Relaxed structures from a DFT study of Co on Al's site at the 1/2⟨110⟩ edge dislocation in Al (Fm-3m)

They can include metastable forms and reference structures, such as a clean host or a free molecule. Learned potentials proposed many of the starting structures, and made any amorphous part.

The defect in the dipole's cell (Al743Co), relaxed in PBEsol with the first 504 atoms held:
744
Lattice="44.2214 0 0 0.0733 27.8419 2.4589 0 0 9.8355" pbc="T T T"
Al 5.705 1.381 0.748
Al 17.616 1.38 0.744
Al 8.663 1.494 0.717
Al 11.652 1.538 0.703
Al 14.649 1.497 0.713
Al 41.128 0.952 0.814
Al 44.054 1.094 0.795
Al 2.763 1.239 0.775
Al 20.571 1.227 0.774
Al 29.549 7.71 0.784
Al 32.38 7.662 0.786
Al 35.214 7.672 0.785
Al 38.047 7.735 0.78
Al 26.724 7.805 0.781
Al 40.875 7.838 0.775
Al 23.913 7.932 0.781
Al 43.688 7.966 0.775
Al 2.254 8.104 0.787
Al 21.132 8.079 0.795
Al 18.395 8.247 0.841
Al 4.997 8.258 0.827
Al 7.69 8.405 0.917
Al 15.707 8.394 0.939
Al 10.361 8.413 1.019
Al 13.035 8.398 1.031
Al 7.086 3.719 1.524
Al 16.238 3.718 1.517
Al 10.112 3.793 1.476
Al 13.195 3.79 1.47
Al 39.597 3.172 1.621
Al 42.499 3.298 1.605
Al 1.188 3.435 1.587
Al 22.164 3.411 1.589
Al 4.118 3.578 1.564
Al 19.221 3.568 1.561
Al 30.992 10.008 1.591
Al 33.796 9.988 1.591
Al 36.602 10.023 1.591
Al 28.193 10.083 1.593
Al 39.405 10.11 1.591
Al 25.406 10.202 1.598
Al 42.198 10.234 1.595
Al 0.751 10.38 1.605
Al 22.637 10.352 1.61
Al 3.505 10.539 1.625
Al 19.889 10.521 1.634
Al 41.995 17.297 1.618
Al 0.529 17.454 1.637
Al 3.306 17.599 1.646
Al 20.097 17.596 1.641
Al 6.101 17.719 1.649
Al 17.312 17.719 1.646
Al 8.904 17.8 1.65
Al 11.71 17.828 1.65
Al 14.514 17.8 1.649
Al 6.241 10.697 1.658
Al 17.155 10.689 1.668
Al 8.977 10.79 1.696
Al 11.7 10.8 1.716
Al 14.421 10.78 1.704
Al 11.655 6.036 2.095
Al 8.524 6.027 2.199
Al 14.783 6.018 2.173
Al 5.454 5.922 2.335
Al 17.883 5.912 2.322
Al 29.497 5.393 2.436
Al 35.23 5.352 2.439
Al 38.097 5.42 2.431
Al 26.625 5.492 2.425
Al 40.967 5.527 2.42
Al 23.745 5.62 2.411
Al 43.842 5.652 2.407
Al 2.512 5.784 2.388
Al 20.845 5.761 2.386
Al 37.968 12.394 2.403
Al 40.745 12.508 2.413
Al 24.095 12.63 2.425
Al 43.51 12.657 2.426
Al 2.047 12.819 2.445
Al 21.346 12.799 2.448
Al 1.468 26.739 2.443
Al 4.394 26.88 2.424
Al 19.069 26.879 2.423
Al 7.321 27.003 2.404
Al 16.133 27.007 2.401
Al 4.802 12.976 2.467
Al 18.598 12.964 2.473
Al 7.563 13.094 2.491
Al 10.326 13.146 2.512
Al 13.083 13.143 2.515
Al 15.841 13.085 2.497
Al 43.249 19.729 2.456
Al 1.818 19.867 2.466
Al 4.633 19.992 2.464
Al 18.784 19.995 2.46
Al 7.463 20.091 2.46
Al 10.297 20.148 2.455
Al 13.13 20.15 2.454
Al 15.961 20.096 2.456
Al 42.76 26.595 2.463
Al 22.045 1.147 3.245
Al 1.297 1.166 3.244
Al 4.233 1.311 3.221
Al 19.095 1.305 3.219
Al 7.181 1.444 3.191
Al 16.135 1.446 3.186
Al 10.153 1.526 3.166
Al 13.155 1.528 3.164
Al 30.964 7.679 3.245
Al 33.797 7.66 3.245
Al 36.631 7.697 3.241
Al 28.135 7.753 3.241
Al 39.463 7.782 3.236
Al 25.316 7.866 3.239
Al 42.284 7.9 3.233
Al 0.865 8.034 3.237
Al 22.517 8.003 3.244
Al 42.077 14.936 3.246
Al 42.591 1.023 3.263
Al 3.632 8.179 3.261
Al 19.757 8.16 3.271
Al 6.349 8.34 3.325
Al 17.047 8.333 3.343
Al 0.611 15.098 3.266
Al 20.027 15.244 3.281
Al 3.373 15.255 3.282
Al 6.145 15.385 3.292
Al 17.263 15.379 3.293
Al 8.927 15.467 3.3
Al 11.709 15.494 3.305
Al 14.488 15.464 3.302
Al 0.233 22.114 3.297
Al 3.112 22.243 3.283
Al 5.983 22.359 3.272
Al 8.851 22.444 3.263
Al 14.583 22.448 3.261
Al 17.453 22.364 3.269
Al 11.717 22.477 3.258
Al 9.027 8.428 3.433
Al 11.697 8.394 3.499
Al 14.37 8.41 3.452
Al 11.652 3.796 3.923
Al 2.65 3.506 4.036
Al 20.697 3.488 4.035
Al 17.735 3.647 4
Al 5.596 3.651 4.005
Al 8.59 3.769 3.958
Al 14.726 3.768 3.95
Al 32.394 9.991 4.05
Al 35.199 9.999 4.049
Al 38.005 10.061 4.05
Al 41.047 3.233 4.072
Al 23.627 3.337 4.059
Al 43.952 3.366 4.055
Al 29.592 10.04 4.051
Al 26.798 10.138 4.054
Al 40.803 10.168 4.051
Al 24.019 10.274 4.062
Al 43.587 10.305 4.057
Al 21.261 10.434 4.079
Al 2.13 10.458 4.072
Al 4.874 10.62 4.099
Al 18.521 10.609 4.109
Al 15.787 10.747 4.146
Al 7.609 10.757 4.136
Al 43.371 17.377 4.088
Al 1.915 17.529 4.102
Al 4.702 17.663 4.107
Al 18.706 17.662 4.103
Al 7.502 17.765 4.108
Al 10.307 17.821 4.109
Al 13.113 17.821 4.108
Al 15.914 17.766 4.107
Al 42.873 24.327 4.119
Al 1.567 24.467 4.101
Al 4.472 24.598 4.084
Al 18.979 24.6 4.082
Al 7.372 24.71 4.068
Al 16.072 24.715 4.065
Al 10.271 24.779 4.057
Al 13.17 24.782 4.056
Al 10.341 10.801 4.169
Al 13.059 10.794 4.173
Al 10.096 6.039 4.586
Al 13.213 6.032 4.57
Al 6.968 5.985 4.738
Al 16.353 5.978 4.715
Al 19.376 5.836 4.822
Al 3.973 5.853 4.828
Al 11.724 27.094 4.846
Al 33.797 5.339 4.899
Al 28.062 5.438 4.89
Al 36.663 5.38 4.894
Al 39.532 5.47 4.885
Al 25.187 5.554 4.878
Al 42.403 5.588 4.873
Al 1.063 5.718 4.858
Al 22.299 5.689 4.859
Al 39.358 12.445 4.867
Al 42.129 12.58 4.878
Al 0.669 12.738 4.894
Al 22.72 12.714 4.894
Al 3.424 12.899 4.914
Al 19.973 12.884 4.919
Al 6.181 13.042 4.938
Al 17.221 13.032 4.944
Al 0.419 19.799 4.922
Al 3.223 19.931 4.925
Al 20.191 19.933 4.919
Al 6.047 20.046 4.921
Al 17.374 20.05 4.917
Al 8.88 20.126 4.916
Al 14.546 20.129 4.914
Al 11.713 20.156 4.913
Al 44.226 26.667 4.911
Al 2.931 26.811 4.892
Al 20.538 26.804 4.893
Al 5.857 26.946 4.872
Al 17.601 26.947 4.871
Al 8.787 27.05 4.854
Al 14.664 27.054 4.852
Al 8.945 13.128 4.961
Al 14.462 13.121 4.967
Al 11.705 13.151 4.976
Al 8.663 1.494 5.635
Al 11.652 1.538 5.621
Al 14.649 1.497 5.631
Al 41.128 0.952 5.732
Al 44.054 1.094 5.713
Al 2.763 1.239 5.692
Al 20.571 1.227 5.692
Al 5.705 1.381 5.666
Al 17.616 1.38 5.662
Al 29.549 7.71 5.702
Al 32.38 7.662 5.704
Al 35.214 7.672 5.702
Al 38.047 7.735 5.698
Al 26.724 7.805 5.698
Al 40.875 7.838 5.693
Al 23.913 7.932 5.698
Al 43.688 7.966 5.693
Al 2.254 8.104 5.704
Al 21.132 8.079 5.712
Al 4.997 8.258 5.745
Al 40.7 14.858 5.694
Al 43.454 15.017 5.716
Al 1.99 15.178 5.734
Al 21.405 15.164 5.73
Al 4.758 15.325 5.746
Al 18.647 15.317 5.747
Al 1.674 22.179 5.749
Al 4.548 22.304 5.736
Al 18.89 22.308 5.734
Al 7.418 22.407 5.726
Al 16.018 22.412 5.723
Al 10.284 22.468 5.719
Al 13.15 22.47 5.718
Al 18.395 8.247 5.759
Al 7.69 8.405 5.835
Al 7.536 15.433 5.756
Al 15.876 15.428 5.757
Al 10.318 15.488 5.762
Al 13.099 15.486 5.763
Al 43.008 22.048 5.767
Al 10.361 8.413 5.937
Al 13.035 8.397 5.948
Al 15.707 8.394 5.856
Al 7.086 3.719 6.442
Al 16.238 3.718 6.435
Al 10.112 3.792 6.393
Al 13.195 3.789 6.388
Al 39.597 3.172 6.539
Al 42.499 3.298 6.522
Al 1.188 3.435 6.505
Al 22.164 3.411 6.507
Al 4.118 3.578 6.481
Al 19.221 3.568 6.479
Al 30.992 10.008 6.509
Al 33.796 9.988 6.508
Al 36.602 10.023 6.508
Al 28.193 10.083 6.511
Al 39.405 10.11 6.509
Al 25.406 10.202 6.516
Al 42.198 10.234 6.512
Al 0.751 10.38 6.522
Al 22.637 10.352 6.528
Al 3.505 10.539 6.543
Al 41.995 17.297 6.536
Al 20.435 24.532 6.55
Al 5.922 24.658 6.534
Al 17.525 24.662 6.532
Al 8.822 24.752 6.52
Al 11.72 24.79 6.514
Al 14.621 24.756 6.518
Al 19.889 10.521 6.552
Al 6.241 10.697 6.576
Al 17.155 10.689 6.586
Al 8.977 10.79 6.614
Al 11.7 10.8 6.634
Al 14.421 10.78 6.622
Al 0.529 17.454 6.555
Al 3.306 17.599 6.564
Al 20.097 17.596 6.559
Al 6.101 17.719 6.567
Al 17.312 17.719 6.564
Al 8.904 17.8 6.567
Al 11.71 17.828 6.567
Al 14.514 17.8 6.566
Al 0.112 24.398 6.568
Al 3.02 24.534 6.551
Al 11.655 6.036 7.013
Al 8.525 6.027 7.116
Al 14.782 6.018 7.09
Al 17.883 5.912 7.24
Al 38.097 5.42 7.349
Al 26.625 5.492 7.343
Al 40.967 5.527 7.338
Al 23.745 5.62 7.328
Al 43.842 5.652 7.325
Al 2.512 5.784 7.306
Al 20.845 5.761 7.304
Al 5.454 5.922 7.253
Al 37.968 12.394 7.321
Al 40.745 12.508 7.331
Al 24.095 12.63 7.343
Al 43.51 12.657 7.344
Al 4.394 26.88 7.342
Al 19.069 26.879 7.341
Al 7.321 27.003 7.321
Al 16.133 27.007 7.319
Al 10.255 27.081 7.307
Al 13.195 27.084 7.307
Al 29.497 5.393 7.354
Al 35.23 5.352 7.356
Al 2.047 12.819 7.362
Al 21.346 12.799 7.365
Al 4.802 12.976 7.385
Al 18.598 12.964 7.391
Al 7.563 13.094 7.408
Al 10.326 13.146 7.43
Al 13.083 13.143 7.433
Al 15.841 13.085 7.415
Al 43.249 19.729 7.374
Al 1.818 19.867 7.383
Al 4.633 19.992 7.382
Al 18.784 19.995 7.377
Al 7.463 20.091 7.377
Al 10.297 20.148 7.373
Al 13.13 20.15 7.372
Al 15.961 20.096 7.374
Al 42.76 26.595 7.38
Al 1.468 26.739 7.361
Al 4.233 1.311 8.139
Al 19.095 1.305 8.136
Al 7.181 1.444 8.108
Al 16.135 1.446 8.104
Al 10.153 1.526 8.083
Al 13.154 1.528 8.081
Al 42.591 1.023 8.18
Al 22.045 1.147 8.163
Al 1.297 1.166 8.161
Al 30.964 7.68 8.162
Al 33.797 7.66 8.162
Al 36.631 7.697 8.159
Al 28.135 7.753 8.158
Al 39.463 7.782 8.153
Al 25.316 7.866 8.156
Al 42.284 7.9 8.15
Al 0.865 8.034 8.155
Al 22.518 8.003 8.161
Al 3.632 8.179 8.178
Al 19.757 8.159 8.188
Al 6.349 8.34 8.242
Al 42.077 14.936 8.164
Al 0.611 15.098 8.184
Al 20.027 15.244 8.198
Al 3.373 15.255 8.199
Al 6.145 15.385 8.21
Al 17.263 15.379 8.211
Al 8.927 15.467 8.218
Al 11.709 15.494 8.223
Al 14.488 15.464 8.22
Al 0.233 22.114 8.215
Al 3.112 22.243 8.201
Al 5.983 22.359 8.19
Al 8.851 22.444 8.18
Al 14.583 22.448 8.178
Al 17.453 22.364 8.187
Al 11.717 22.477 8.176
Al 17.047 8.334 8.26
Al 9.026 8.428 8.35
Al 11.697 8.394 8.416
Al 14.37 8.41 8.369
Al 11.652 3.796 8.841
Al 17.735 3.647 8.917
Al 5.597 3.651 8.922
Al 8.59 3.769 8.875
Al 14.726 3.768 8.867
Al 41.047 3.233 8.989
Al 23.627 3.337 8.976
Al 43.952 3.366 8.972
Al 2.649 3.506 8.953
Al 20.697 3.488 8.953
Al 29.592 10.04 8.968
Al 32.394 9.991 8.967
Al 35.199 9.999 8.967
Al 26.798 10.138 8.971
Al 38.005 10.061 8.967
Al 40.803 10.168 8.969
Al 24.019 10.274 8.979
Al 43.587 10.305 8.975
Al 21.261 10.434 8.996
Al 2.13 10.458 8.99
Al 4.874 10.62 9.017
Al 18.522 10.609 9.026
Al 43.371 17.377 9.005
Al 1.915 17.529 9.019
Al 4.702 17.663 9.024
Al 18.706 17.662 9.021
Al 7.502 17.765 9.025
Al 10.307 17.821 9.026
Al 13.113 17.821 9.025
Al 15.914 17.766 9.024
Al 42.874 24.327 9.037
Al 1.567 24.467 9.018
Al 4.472 24.598 9.001
Al 18.979 24.6 8.999
Al 7.372 24.71 8.985
Al 16.072 24.715 8.983
Al 10.271 24.779 8.975
Al 13.17 24.782 8.974
Al 15.787 10.747 9.063
Al 7.609 10.757 9.053
Al 10.341 10.801 9.086
Al 13.059 10.794 9.09
Al 10.095 6.039 9.503
Al 13.213 6.032 9.488
Al 16.352 5.978 9.631
Al 19.376 5.836 9.739
Al 3.973 5.853 9.745
Al 6.968 5.985 9.654
Al 33.797 5.339 9.816
Al 28.062 5.438 9.807
Al 36.663 5.38 9.811
Al 39.532 5.47 9.802
Al 25.187 5.554 9.795
Al 42.403 5.588 9.79
Al 1.063 5.718 9.775
Al 22.299 5.689 9.777
Al 39.358 12.445 9.784
Al 42.129 12.58 9.795
Al 0.669 12.738 9.811
Al 22.72 12.714 9.812
Al 3.424 12.899 9.832
Al 19.973 12.884 9.837
Al 0.419 19.799 9.839
Al 3.223 19.932 9.842
Al 20.191 19.933 9.836
Al 6.047 20.046 9.838
Al 17.374 20.05 9.834
Al 8.88 20.126 9.833
Al 14.546 20.129 9.831
Al 11.713 20.156 9.83
Al 44.226 26.667 9.828
Al 2.931 26.811 9.81
Al 20.538 26.804 9.81
Al 5.857 26.946 9.79
Al 17.601 26.948 9.788
Al 8.787 27.05 9.771
Al 11.724 27.094 9.764
Al 14.664 27.054 9.77
Al 6.181 13.042 9.855
Al 17.221 13.032 9.861
Al 8.945 13.128 9.878
Al 14.462 13.122 9.884
Al 11.705 13.151 9.893
Al 40.7 14.858 10.611
Al 43.454 15.017 10.633
Al 21.405 15.164 10.648
Al 7.418 22.407 10.643
Al 16.018 22.412 10.64
Al 10.284 22.468 10.636
Al 13.15 22.47 10.635
Al 1.99 15.178 10.651
Al 4.758 15.325 10.664
Al 18.647 15.317 10.664
Al 7.536 15.433 10.673
Al 15.876 15.428 10.674
Al 10.318 15.488 10.68
Al 13.099 15.486 10.681
Al 43.008 22.048 10.684
Al 1.674 22.179 10.666
Al 4.548 22.304 10.654
Al 18.89 22.308 10.651
Al 17.525 24.662 11.449
Al 8.822 24.751 11.437
Al 11.72 24.79 11.431
Al 14.621 24.756 11.435
Al 0.112 24.398 11.485
Al 3.02 24.534 11.468
Al 20.435 24.532 11.468
Al 5.922 24.658 11.452
Al 10.255 27.081 12.225
Al 13.195 27.084 12.224
Al 29.409 0.749 0.849
Al 32.327 0.695 0.835
Al 35.287 0.754 0.836
Al 38.213 0.837 0.824
Al 26.489 0.877 0.825
Al 23.526 1.067 0.802
Al 33.753 17.029 1.516
Al 36.497 17.037 1.53
Al 31.022 17.248 1.538
Al 30.898 3.034 1.637
Al 33.795 3.025 1.63
Al 28.003 3.117 1.632
Al 36.7 3.082 1.63
Al 25.097 3.254 1.611
Al 28.342 17.126 1.585
Al 39.246 17.14 1.578
Al 25.603 17.266 1.626
Al 22.86 17.44 1.641
Al 29.877 20.515 1.862
Al 32.418 19.562 2.049
Al 35.09 19.4 2.16
Al 37.773 19.433 2.313
Al 32.362 5.337 2.44
Al 32.404 12.338 2.39
Al 35.182 12.341 2.393
Al 29.631 12.382 2.399
Al 26.859 12.482 2.41
Al 27.204 19.525 2.433
Al 40.487 19.577 2.413
Al 24.392 19.703 2.477
Al 21.595 19.863 2.469
Al 30.885 26.191 2.511
Al 27.971 26.33 2.497
Al 33.938 26.288 2.513
Al 36.899 26.348 2.497
Al 39.839 26.461 2.476
Al 24.962 26.561 2.487
Al 22.013 26.727 2.452
Al 31.036 14.728 3.176
Al 33.784 14.686 3.178
Al 36.547 14.706 3.193
Al 28.282 14.77 3.217
Al 39.316 14.793 3.22
Al 25.524 14.899 3.24
Al 30.873 0.725 3.311
Al 33.82 0.736 3.289
Al 27.94 0.821 3.313
Al 36.753 0.789 3.283
Al 39.675 0.893 3.276
Al 25 0.982 3.277
Al 22.776 15.073 3.262
Al 38.612 21.848 3.35
Al 32.111 21.881 3.332
Al 41.563 21.976 3.309
Al 23.209 22.1 3.325
Al 20.325 22.245 3.288
Al 26.138 21.926 3.416
Al 35.532 21.779 3.451
Al 29.164 21.874 3.94
Al 35.113 17.046 3.972
Al 29.686 17.103 3.997
Al 32.396 17.082 3.975
Al 37.862 17.085 4.009
Al 32.35 3.023 4.095
Al 35.251 3.05 4.09
Al 29.452 3.068 4.1
Al 38.151 3.125 4.083
Al 26.549 3.185 4.085
Al 26.958 17.163 4.057
Al 40.612 17.218 4.058
Al 24.225 17.346 4.091
Al 21.476 17.518 4.099
Al 36.988 24.062 4.139
Al 39.954 24.188 4.128
Al 21.895 24.459 4.109
Al 33.911 23.977 4.159
Al 27.773 24.149 4.19
Al 24.822 24.299 4.164
Al 30.861 24.078 4.33
Al 30.987 19.531 4.475
Al 33.7 19.507 4.525
Al 36.409 19.399 4.692
Al 33.791 12.33 4.848
Al 31.016 12.358 4.849
Al 39.115 19.504 4.825
Al 30.93 5.352 4.899
Al 28.244 12.426 4.864
Al 36.575 12.361 4.856
Al 25.474 12.547 4.877
Al 28.369 19.409 4.876
Al 25.702 19.61 4.921
Al 41.858 19.652 4.896
Al 22.968 19.785 4.933
Al 35.414 26.296 4.943
Al 38.373 26.398 4.94
Al 41.302 26.526 4.928
Al 23.483 26.648 4.93
Al 29.401 26.314 5.007
Al 32.437 26.287 4.98
Al 26.44 26.476 4.976
Al 32.408 14.694 5.631
Al 35.165 14.682 5.636
Al 38.218 0.843 5.739
Al 23.526 1.063 5.719
Al 29.66 14.735 5.653
Al 37.935 14.738 5.662
Al 26.901 14.824 5.689
Al 24.149 14.984 5.71
Al 29.414 0.737 5.783
Al 32.346 0.718 5.761
Al 35.298 0.768 5.751
Al 26.481 0.884 5.755
Al 40.11 21.908 5.774
Al 24.65 22.029 5.805
Al 21.762 22.179 5.763
Al 34.04 21.791 5.926
Al 37.114 21.791 5.852
Al 27.586 21.833 6.055
Al 30.976 21.801 6.115
Al 33.766 17.029 6.428
Al 36.501 17.036 6.445
Al 31.045 17.077 6.45
Al 36.703 3.084 6.548
Al 25.095 3.254 6.53
Al 28.329 17.099 6.506
Al 39.244 17.14 6.492
Al 25.588 17.246 6.537
Al 30.899 3.029 6.561
Al 33.798 3.03 6.554
Al 28.005 3.117 6.551
Al 22.852 17.433 6.557
Al 35.538 24.048 6.6
Al 38.492 24.123 6.59
Al 41.422 24.257 6.581
Al 23.362 24.385 6.592
Al 32.523 24.042 6.682
Al 26.33 24.205 6.661
Al 29.35 23.958 6.763
Al 32.41 19.447 6.981
Al 35.103 19.386 7.075
Al 37.784 19.425 7.225
Al 29.732 19.522 7.216
Al 32.402 12.337 7.307
Al 35.182 12.335 7.31
Al 29.63 12.38 7.315
Al 26.859 12.479 7.33
Al 40.492 19.575 7.325
Al 32.362 5.337 7.361
Al 27.041 19.489 7.363
Al 24.339 19.702 7.398
Al 21.583 19.865 7.388
Al 30.929 26.264 7.442
Al 33.969 26.321 7.414
Al 36.916 26.363 7.401
Al 39.842 26.461 7.393
Al 24.975 26.553 7.411
Al 22.011 26.728 7.367
Al 27.959 26.347 7.465
Al 31.036 14.7 8.096
Al 33.784 14.677 8.092
Al 36.553 14.691 8.106
Al 28.284 14.766 8.134
Al 39.318 14.789 8.137
Al 30.868 0.693 8.229
Al 33.824 0.733 8.222
Al 27.954 0.801 8.216
Al 36.762 0.801 8.211
Al 39.675 0.894 8.196
Al 25.004 0.975 8.193
Al 25.523 14.894 8.161
Al 22.776 15.074 8.182
Al 41.564 21.976 8.229
Al 23.194 22.106 8.24
Al 20.321 22.247 8.204
Al 38.633 21.84 8.257
Al 26.059 21.922 8.317
Al 32.653 21.782 8.428
Al 35.565 21.772 8.373
Al 32.41 17.039 8.902
Al 35.146 17 8.887
Al 29.71 17.084 8.928
Al 37.882 17.071 8.93
Al 29.591 21.805 8.876
Al 32.344 3.015 9.014
Al 29.453 3.071 9.013
Al 35.252 3.051 9.01
Al 38.154 3.128 9.004
Al 26.554 3.178 9
Al 26.96 17.146 8.976
Al 40.619 17.214 8.975
Al 24.227 17.348 9.008
Al 21.476 17.518 9.018
Al 39.958 24.187 9.045
Al 21.894 24.463 9.03
Al 31.125 24.001 9.131
Al 34.104 24.078 9.075
Al 37.025 24.077 9.057
Al 24.825 24.3 9.078
Al 27.853 24.036 9.165
Al 33.82 19.353 9.485
Al 31.16 19.588 9.514
Al 36.466 19.382 9.617
Al 28.421 19.388 9.733
Al 39.14 19.496 9.747
Al 30.93 5.355 9.816
Al 33.788 12.337 9.768
Al 28.246 12.435 9.784
Al 31.017 12.352 9.771
Al 36.574 12.359 9.775
Al 25.476 12.55 9.797
Al 41.865 19.654 9.816
Al 41.303 26.526 9.846
Al 23.486 26.647 9.847
Al 25.728 19.61 9.861
Al 22.975 19.786 9.857
Al 29.463 26.192 9.932
Al 32.476 26.292 9.888
Al 35.462 26.343 9.883
Al 26.473 26.438 9.888
Al 38.378 26.405 9.859
Al 29.668 14.749 10.578
Al 32.396 14.712 10.559
Al 35.161 14.683 10.561
Al 37.932 14.737 10.585
Al 26.909 14.835 10.612
Al 24.156 14.992 10.631
Co 31.55 21.952 10.605
Al 40.106 21.909 10.7
Al 24.615 22.026 10.735
Al 21.755 22.178 10.681
Al 27.468 21.823 10.78
Al 37.134 21.796 10.761
Al 34.04 21.778 10.855
Al 29.708 23.475 11.521
Al 32.525 24.029 11.534
Al 35.506 24.035 11.537
Al 38.489 24.128 11.515
Al 41.417 24.258 11.499
Al 23.361 24.385 11.512
Al 26.308 24.202 11.571
